Relaxed surfaces of LiCoP2O7 (P21)

Miller indices refer to the conventional cell with roughly a = 4.8 Å, b = 8.1 Å, c = 6.9 Å, beta = 109.4°. A slab's termination, or an adsorbate's site, needn't be the most stable one. Unless it was free, the lattice is the bulk crystal's, which may come from another functional.

A (100) slab (4 Co, 4 Li, 28 O and 8 P atoms), relaxed in r2SCAN+U with the first 22 atoms held:
44
Lattice="6.9435 0 0 0 8.01 0 0 0 23.7176" pbc="T T F"
P 5.889 3.445 10.007
O 0.856 7.239 10.032
O 1.972 1.538 10.058
O 5.289 7.44 10.089
O 5.762 4.79 10.706
P 1.687 0.303 10.89
Co 4.155 6.001 10.879
O 5.849 2.286 10.981
Li 4.501 0.902 11.102
O 2.963 7.597 11.281
O 3.064 4.637 11.599
O 0.847 0.632 12.118
O 0.948 3.592 12.437
Li 6.353 4.907 12.616
O 5.005 6.291 12.736
Co 6.699 1.996 12.839
P 2.224 4.308 12.828
O 5.092 0.785 13.011
O 5.565 3.435 13.629
O 3.054 3.234 13.685
O 1.939 5.543 13.66
P 4.965 7.45 13.71
O 4.434 4.446 6.913
O 2.442 3.279 7.871
P 3.721 4.162 8.162
O 6.562 6.3 8.156
Co 1.18 2.086 8.426
O 6.718 0.823 8.462
Li 1.111 5.204 8.62
O 3.26 5.335 9.049
O 4.586 3.18 9.134
O 0.158 3.552 9.105
P 6.483 7.435 9.094
P 4.372 3.428 14.624
O 6.25 7.18 14.599
O 3.742 7.563 14.605
O 0.667 1.3 14.678
Li 2.774 1.228 15.051
O 4.124 4.824 15.259
Co 2.741 6.1 15.286
P 0.186 0.14 15.576
O 4.294 2.29 15.556
O 1.439 7.213 15.851
O 6.433 0.44 16.824

A (100) slab (4 Co, 4 Li, 28 O and 8 P atoms, net moment 2 μB), relaxed in r2SCAN+U with the first 22 atoms held:
44
Lattice="6.9435 0 0 0 8.01 0 0 0 23.7176" pbc="T T F"
P 5.889 3.445 10.007
O 0.856 7.239 10.032
O 1.972 1.538 10.058
O 5.289 7.44 10.089
O 5.762 4.79 10.706
P 1.687 0.303 10.89
Co 4.155 6.001 10.879
O 5.849 2.286 10.981
Li 4.501 0.902 11.102
O 2.963 7.597 11.281
O 3.064 4.637 11.599
O 0.847 0.632 12.118
O 0.948 3.592 12.437
Li 6.353 4.907 12.616
O 5.005 6.291 12.736
Co 6.699 1.996 12.839
P 2.224 4.308 12.828
O 5.092 0.785 13.011
O 5.565 3.435 13.629
O 3.054 3.234 13.685
O 1.939 5.543 13.66
P 4.965 7.45 13.71
O 4.351 4.514 6.899
O 2.463 3.242 7.899
P 3.698 4.177 8.162
O 6.572 6.337 8.151
O 6.689 0.874 8.515
Co 1.164 2.132 8.525
Li 1.152 5.292 8.662
O 4.635 3.194 9.09
O 0.209 3.563 9.135
O 3.261 5.333 9.091
P 6.478 7.47 9.092
P 4.383 3.43 14.637
O 6.271 7.202 14.599
O 3.775 7.567 14.643
O 0.649 1.347 14.658
Li 2.832 1.233 14.995
O 4.2 4.79 15.3
Co 2.768 6.089 15.293
P 0.232 0.152 15.509
O 4.332 2.251 15.532
O 1.416 7.302 15.954
O 6.468 0.503 16.801

A (100) slab (4 Co, 4 Li, 28 O and 8 P atoms), relaxed in r2SCAN+U with the first 22 atoms held:
44
Lattice="6.9435 0 0 0 8.01 0 0 0 23.7176" pbc="T T F"
P 5.889 3.445 10.007
O 0.856 7.239 10.032
O 1.972 1.538 10.058
O 5.289 7.44 10.089
O 5.762 4.79 10.706
P 1.687 0.303 10.89
Co 4.155 6.001 10.879
O 5.849 2.286 10.981
Li 4.501 0.902 11.102
O 2.963 7.597 11.281
O 3.064 4.637 11.599
O 0.847 0.632 12.118
O 0.948 3.592 12.437
Li 6.353 4.907 12.616
O 5.005 6.291 12.736
Co 6.699 1.996 12.839
P 2.224 4.308 12.828
O 5.092 0.785 13.011
O 5.565 3.435 13.629
O 3.054 3.234 13.685
O 1.939 5.543 13.66
P 4.965 7.45 13.71
O 4.367 4.499 6.904
O 2.493 3.285 7.768
P 3.675 4.151 8.207
O 6.539 6.251 8.191
O 6.631 0.789 8.427
Co 1.137 2.067 8.421
Li 1.086 5.231 8.738
O 4.585 3.195 9.113
O 0.136 3.558 9.077
O 3.258 5.347 9.052
P 6.471 7.433 9.08
P 4.383 3.428 14.636
O 6.271 7.198 14.599
O 3.779 7.569 14.647
O 0.643 1.349 14.663
Li 2.827 1.229 15.006
O 4.206 4.792 15.293
Co 2.773 6.084 15.29
P 0.229 0.15 15.509
O 4.326 2.254 15.538
O 1.415 7.3 15.949
O 6.465 0.501 16.801

A (100) slab (4 Co, 4 Li, 28 O and 8 P atoms), relaxed in r2SCAN+U with the first 22 atoms held:
44
Lattice="6.9435 0 0 0 8.01 0 0 0 23.7176" pbc="T T F"
O 1.972 1.538 8.814
P 5.889 3.445 8.764
O 0.856 7.239 8.789
O 5.289 7.44 8.845
O 5.762 4.79 9.463
P 1.687 0.303 9.646
Co 4.155 6.001 9.635
O 5.849 2.286 9.737
Li 4.501 0.902 9.858
O 2.963 7.597 10.037
O 3.064 4.637 10.355
O 0.847 0.632 10.875
O 0.948 3.592 11.193
Li 6.353 4.907 11.372
O 5.005 6.291 11.493
Co 6.699 1.996 11.595
P 2.224 4.308 11.584
O 5.092 0.785 11.768
O 3.054 3.234 12.442
O 5.565 3.435 12.385
O 1.939 5.543 12.416
P 4.965 7.45 12.467
O 4.375 4.503 5.666
O 2.48 3.314 6.532
O 6.534 6.247 6.948
P 3.678 4.16 6.969
O 6.638 0.782 7.176
Co 1.139 2.065 7.178
Li 1.072 5.19 7.407
O 0.125 3.55 7.82
O 3.274 5.365 7.807
P 6.473 7.429 7.84
O 4.576 3.197 7.876
O 6.282 7.199 13.346
O 0.625 1.367 13.421
P 4.38 3.425 13.388
O 3.792 7.561 13.418
Li 2.844 1.181 13.871
Co 2.771 6.084 14.044
O 4.194 4.783 14.058
P 0.224 0.16 14.261
O 4.334 2.252 14.295
O 1.431 7.332 14.694
O 6.453 0.498 15.551

A (100) slab (4 Co, 4 Li, 28 O and 8 P atoms, net moment 2 μB), relaxed in r2SCAN+U with the first 11 atoms held:
44
Lattice="6.9435 0 0 0 8.01 0 0 0 23.7176" pbc="T T F"
O 4.375 4.503 5.666
O 2.48 3.314 6.532
O 6.534 6.247 6.948
P 3.678 4.16 6.969
O 6.638 0.782 7.176
Co 1.139 2.065 7.178
Li 1.072 5.19 7.407
O 0.125 3.55 7.82
O 3.274 5.365 7.808
P 6.473 7.429 7.84
O 4.576 3.197 7.877
O 2.21 1.29 8.608
P 5.874 3.478 8.763
O 5.223 7.448 8.761
O 0.804 7.197 8.851
O 5.717 4.817 9.464
P 1.736 0.245 9.605
Co 4.157 6.022 9.585
O 5.87 2.323 9.735
Li 4.509 0.938 9.779
O 2.942 7.483 10.109
O 3.069 4.618 10.316
O 0.954 0.779 10.782
O 0.929 3.577 11.114
Li 6.297 4.864 11.381
P 2.231 4.231 11.515
O 4.987 6.286 11.467
Co 6.742 2.025 11.628
O 5.222 0.781 11.667
O 3.043 3.179 12.372
O 1.863 5.433 12.395
P 5.199 7.46 12.393
O 5.543 3.467 12.48
O 6.599 7.187 13.073
O 0.568 1.494 13.376
P 4.299 3.425 13.383
O 4.178 7.545 13.536
Co 2.837 6.247 13.749
O 4.004 4.829 13.979
P 0.351 0.203 14.157
O 4.272 2.371 14.405
O 1.653 7.441 14.482
Li 4.647 0.775 15.101
O 6.415 0.314 15.344

A (100) slab with H added as an adsorbate (4 Co, 1 H, 4 Li, 28 O and 8 P atoms, net moment 3 μB), relaxed in r2SCAN+U with the first 11 atoms held:
45
Lattice="6.9435 0 0 0 8.01 0 0 0 23.7176" pbc="T T F"
O 4.375 4.503 5.666
O 2.48 3.314 6.532
O 6.534 6.247 6.948
P 3.678 4.16 6.969
O 6.638 0.782 7.176
Co 1.139 2.065 7.178
Li 1.072 5.19 7.407
O 0.125 3.55 7.82
O 3.274 5.365 7.808
P 6.473 7.429 7.84
O 4.576 3.197 7.877
O 2.213 1.276 8.593
P 5.868 3.47 8.759
O 5.227 7.448 8.768
O 0.799 7.201 8.859
O 5.701 4.804 9.47
Co 4.159 6.027 9.545
P 1.75 0.243 9.618
O 5.843 2.312 9.719
Li 4.526 0.907 9.835
O 2.98 7.468 10.077
O 3.096 4.63 10.341
O 1.042 0.763 10.829
O 0.872 3.74 11.164
Li 6.154 4.743 11.398
P 2.211 4.319 11.52
Co 6.729 2.074 11.565
O 5.061 6.261 11.582
O 5.225 0.759 11.813
O 2.953 3.21 12.394
O 1.982 5.537 12.429
P 5.269 7.435 12.493
O 5.469 3.43 12.698
O 6.714 7.236 13.178
P 4.171 3.315 13.461
O 1.02 1.328 13.623
H 1.965 1.55 13.726
O 4.297 7.415 13.706
Co 2.946 6.142 13.87
O 3.877 4.63 14.253
P 0.49 0.026 14.364
O 3.94 2.142 14.35
O 1.673 7.17 14.788
Li 4.697 0.724 15.149
O 6.474 0.366 15.431

A (100) slab with H added as an adsorbate (4 Co, 1 H, 4 Li, 28 O and 8 P atoms, net moment 3 μB), relaxed in r2SCAN+U with the first 11 atoms held:
45
Lattice="6.9435 0 0 0 8.01 0 0 0 23.7176" pbc="T T F"
O 4.375 4.503 5.666
O 2.48 3.314 6.532
O 6.534 6.247 6.948
P 3.678 4.16 6.969
O 6.638 0.782 7.176
Co 1.139 2.065 7.178
Li 1.072 5.19 7.407
O 0.125 3.55 7.82
O 3.274 5.365 7.808
P 6.473 7.429 7.84
O 4.576 3.197 7.877
O 2.217 1.275 8.586
P 5.868 3.471 8.759
O 5.229 7.449 8.769
O 0.8 7.201 8.859
O 5.698 4.804 9.473
Co 4.155 6.029 9.534
P 1.753 0.246 9.614
O 5.852 2.312 9.719
Li 4.546 0.901 9.861
O 2.982 7.468 10.071
O 3.088 4.643 10.338
O 1.055 0.781 10.823
O 0.87 3.78 11.204
Li 6.142 4.746 11.412
P 2.221 4.352 11.536
Co 6.75 2.1 11.56
O 5.088 6.267 11.607
O 5.244 0.767 11.808
O 2.971 3.236 12.392
O 2.027 5.574 12.442
P 5.308 7.45 12.503
O 5.485 3.406 12.734
O 6.766 7.282 13.17
P 4.171 3.315 13.475
O 1.134 1.326 13.623
O 4.354 7.426 13.732
H 2.065 1.576 13.824
Co 2.991 6.162 13.893
O 3.896 4.629 14.272
P 0.551 0.052 14.362
O 3.9 2.14 14.356
O 1.704 7.163 14.809
Li 4.752 0.754 15.148
O 6.535 0.417 15.422

A (100) slab with H added as an adsorbate (4 Co, 1 H, 4 Li, 28 O and 8 P atoms, net moment 3 μB), relaxed in r2SCAN+U with the first 11 atoms held:
45
Lattice="6.9435 0 0 0 8.01 0 0 0 23.7176" pbc="T T F"
O 4.375 4.503 5.666
O 2.48 3.314 6.532
O 6.534 6.247 6.948
P 3.678 4.16 6.969
O 6.638 0.782 7.176
Co 1.139 2.065 7.178
Li 1.072 5.19 7.407
O 0.125 3.55 7.82
O 3.274 5.365 7.808
P 6.473 7.429 7.84
O 4.576 3.197 7.877
O 2.175 1.309 8.655
P 5.874 3.514 8.755
O 0.833 7.168 8.794
O 5.228 7.459 8.758
O 5.704 4.831 9.479
P 1.699 0.221 9.62
Li 4.397 0.972 9.624
Co 4.135 6.035 9.611
O 5.851 2.324 9.709
O 2.946 7.49 10.085
O 3.02 4.664 10.4
O 0.876 0.641 10.793
O 0.905 3.463 10.977
Co 6.633 2.083 11.443
O 4.974 6.442 11.434
P 2.069 4.273 11.513
Li 6.393 5.094 11.493
O 5.125 0.97 11.611
O 1.469 5.458 12.266
P 5.015 7.642 12.347
O 2.899 3.331 12.512
O 5.407 3.799 12.5
O 0.367 1.759 13.168
O 6.35 7.418 13.176
O 3.858 7.782 13.322
P 4.18 3.829 13.357
Co 2.405 6.515 13.615
O 3.775 5.113 14.022
P 0.086 0.561 14.103
O 4.29 2.705 14.466
H 5.217 2.378 14.64
O 1.352 7.891 14.592
Li 4.043 0.805 14.884
O 6.011 0.941 15.146

A (100) slab with H added as an adsorbate (4 Co, 1 H, 4 Li, 28 O and 8 P atoms, net moment 1 μB), relaxed in r2SCAN+U with the first 11 atoms held:
45
Lattice="6.9435 0 0 0 8.01 0 0 0 23.7176" pbc="T T F"
O 4.375 4.503 5.666
O 2.48 3.314 6.532
O 6.534 6.247 6.948
P 3.678 4.16 6.969
O 6.638 0.782 7.176
Co 1.139 2.065 7.178
Li 1.072 5.19 7.407
O 0.125 3.55 7.82
O 3.274 5.365 7.808
P 6.473 7.429 7.84
O 4.576 3.197 7.877
O 5.188 7.446 8.712
O 2.026 1.407 8.817
P 5.883 3.474 8.761
O 0.753 7.231 8.908
O 5.714 4.795 9.481
Co 4.143 6.005 9.597
P 1.664 0.249 9.72
Li 4.452 0.964 9.658
O 5.936 2.286 9.694
O 2.917 7.493 10.101
O 2.967 4.684 10.322
O 0.962 0.606 11.047
O 1.113 3.354 11.328
Li 6.31 5.048 11.405
O 4.949 6.343 11.389
O 5 0.845 11.523
P 2.038 4.525 11.521
Co 6.546 2.098 11.63
O 1.195 5.762 11.816
O 5.256 3.574 12.153
P 4.869 7.552 12.299
Co 1.779 7.456 12.618
O 2.946 4.368 12.814
O 6.161 7.405 13.207
O 3.654 7.56 13.21
P 4.279 3.622 13.316
O 6.852 1.801 13.442
O 3.864 2.389 14.003
P 6.744 0.499 14.286
O 4.902 4.698 14.295
O 1.211 7.975 14.462
Li 3.918 0.756 14.815
H 4.513 4.686 15.176
O 5.786 0.576 15.41

A (100) slab with H added as an adsorbate (4 Co, 1 H, 4 Li, 28 O and 8 P atoms, net moment 1 μB), relaxed in r2SCAN+U with the first 11 atoms held:
45
Lattice="6.9435 0 0 0 8.01 0 0 0 23.7176" pbc="T T F"
O 4.375 4.503 5.666
O 2.48 3.314 6.532
O 6.534 6.247 6.948
P 3.678 4.16 6.969
O 6.638 0.782 7.176
Co 1.139 2.065 7.178
Li 1.072 5.19 7.407
O 0.125 3.55 7.82
O 3.274 5.365 7.808
P 6.473 7.429 7.84
O 4.576 3.197 7.877
O 5.191 7.442 8.715
O 2.048 1.397 8.801
P 5.882 3.473 8.76
O 0.756 7.234 8.909
O 5.712 4.792 9.481
Co 4.146 6 9.601
P 1.672 0.25 9.714
Li 4.45 0.958 9.654
O 5.932 2.279 9.689
O 2.92 7.489 10.108
O 2.962 4.683 10.321
O 0.977 0.63 11.037
O 1.048 3.411 11.295
Li 6.319 5.023 11.409
O 4.953 6.324 11.397
O 5.006 0.827 11.516
P 2.021 4.54 11.512
Co 6.535 2.098 11.621
O 1.207 5.793 11.818
O 5.226 3.559 12.143
P 4.881 7.539 12.3
Co 1.803 7.483 12.607
O 2.909 4.327 12.807
O 6.174 7.402 13.207
O 3.672 7.548 13.22
P 4.253 3.6 13.307
O 6.854 1.804 13.423
O 3.848 2.364 13.996
P 6.755 0.505 14.277
O 4.865 4.681 14.288
O 1.227 7.995 14.453
Li 3.93 0.741 14.822
H 4.489 4.647 15.173
O 5.802 0.588 15.404

A (100) slab with H added as an adsorbate (4 Co, 1 H, 4 Li, 28 O and 8 P atoms, net moment 1 μB), relaxed in r2SCAN+U with the first 11 atoms held:
45
Lattice="6.9435 0 0 0 8.01 0 0 0 23.7176" pbc="T T F"
O 4.375 4.503 5.666
O 2.48 3.314 6.532
O 6.534 6.247 6.948
P 3.678 4.16 6.969
O 6.638 0.782 7.176
Co 1.139 2.065 7.178
Li 1.072 5.19 7.407
O 0.125 3.55 7.82
O 3.274 5.365 7.808
P 6.473 7.429 7.84
O 4.576 3.197 7.877
O 2.171 1.313 8.666
P 5.876 3.48 8.763
O 0.81 7.185 8.839
O 5.225 7.447 8.759
O 5.728 4.809 9.483
P 1.724 0.221 9.625
Co 4.167 6.016 9.608
Li 4.465 0.954 9.71
O 5.869 2.298 9.7
O 2.949 7.47 10.092
O 3.092 4.62 10.381
O 0.941 0.67 10.84
O 0.985 3.425 11.011
Li 6.434 5.028 11.428
Co 6.728 2.001 11.544
P 2.166 4.224 11.511
O 4.988 6.36 11.451
O 5.161 0.866 11.637
O 1.599 5.39 12.306
O 5.536 3.643 12.439
P 5.054 7.549 12.384
O 3.015 3.241 12.472
O 6.401 7.298 13.185
P 4.307 3.691 13.31
O 0.369 1.632 13.372
O 3.918 7.681 13.387
Co 2.525 6.366 13.707
O 3.959 4.977 13.995
P 0.13 0.369 14.217
O 4.421 2.541 14.396
H 5.351 2.273 14.587
O 1.394 7.669 14.665
Li 4.156 0.661 14.974
O 6.048 0.661 15.28

A (100) slab (4 Co, 4 Li, 28 O and 8 P atoms), relaxed in r2SCAN+U with the first 11 atoms held:
44
Lattice="6.9435 0 0 0 8.01 0 0 0 23.7176" pbc="T T F"
O 4.375 4.503 5.666
O 2.48 3.314 6.532
O 6.534 6.247 6.948
P 3.678 4.16 6.969
O 6.638 0.782 7.176
Co 1.139 2.065 7.178
Li 1.072 5.19 7.407
O 0.125 3.55 7.82
O 3.274 5.365 7.808
P 6.473 7.429 7.84
O 4.576 3.197 7.877
O 5.19 7.449 8.713
O 2.015 1.4 8.803
P 5.88 3.478 8.757
O 0.75 7.234 8.914
O 5.708 4.799 9.478
Co 4.143 6.006 9.597
P 1.663 0.251 9.723
Li 4.456 0.958 9.662
O 5.927 2.288 9.693
O 2.922 7.502 10.096
O 2.962 4.691 10.322
O 0.975 0.626 11.048
O 1.031 3.423 11.266
Li 6.316 5.034 11.394
O 4.947 6.335 11.402
O 4.996 0.837 11.524
P 2.01 4.542 11.502
Co 6.532 2.107 11.621
O 1.206 5.799 11.813
O 5.2 3.576 12.148
P 4.874 7.55 12.308
Co 1.795 7.478 12.627
O 2.879 4.292 12.804
O 6.165 7.406 13.218
O 3.665 7.554 13.227
P 4.23 3.604 13.315
O 6.852 1.808 13.409
O 3.842 2.314 13.966
P 6.749 0.518 14.284
O 1.223 0.006 14.455
O 4.733 4.466 14.478
Li 3.92 0.691 14.917
O 5.798 0.618 15.406
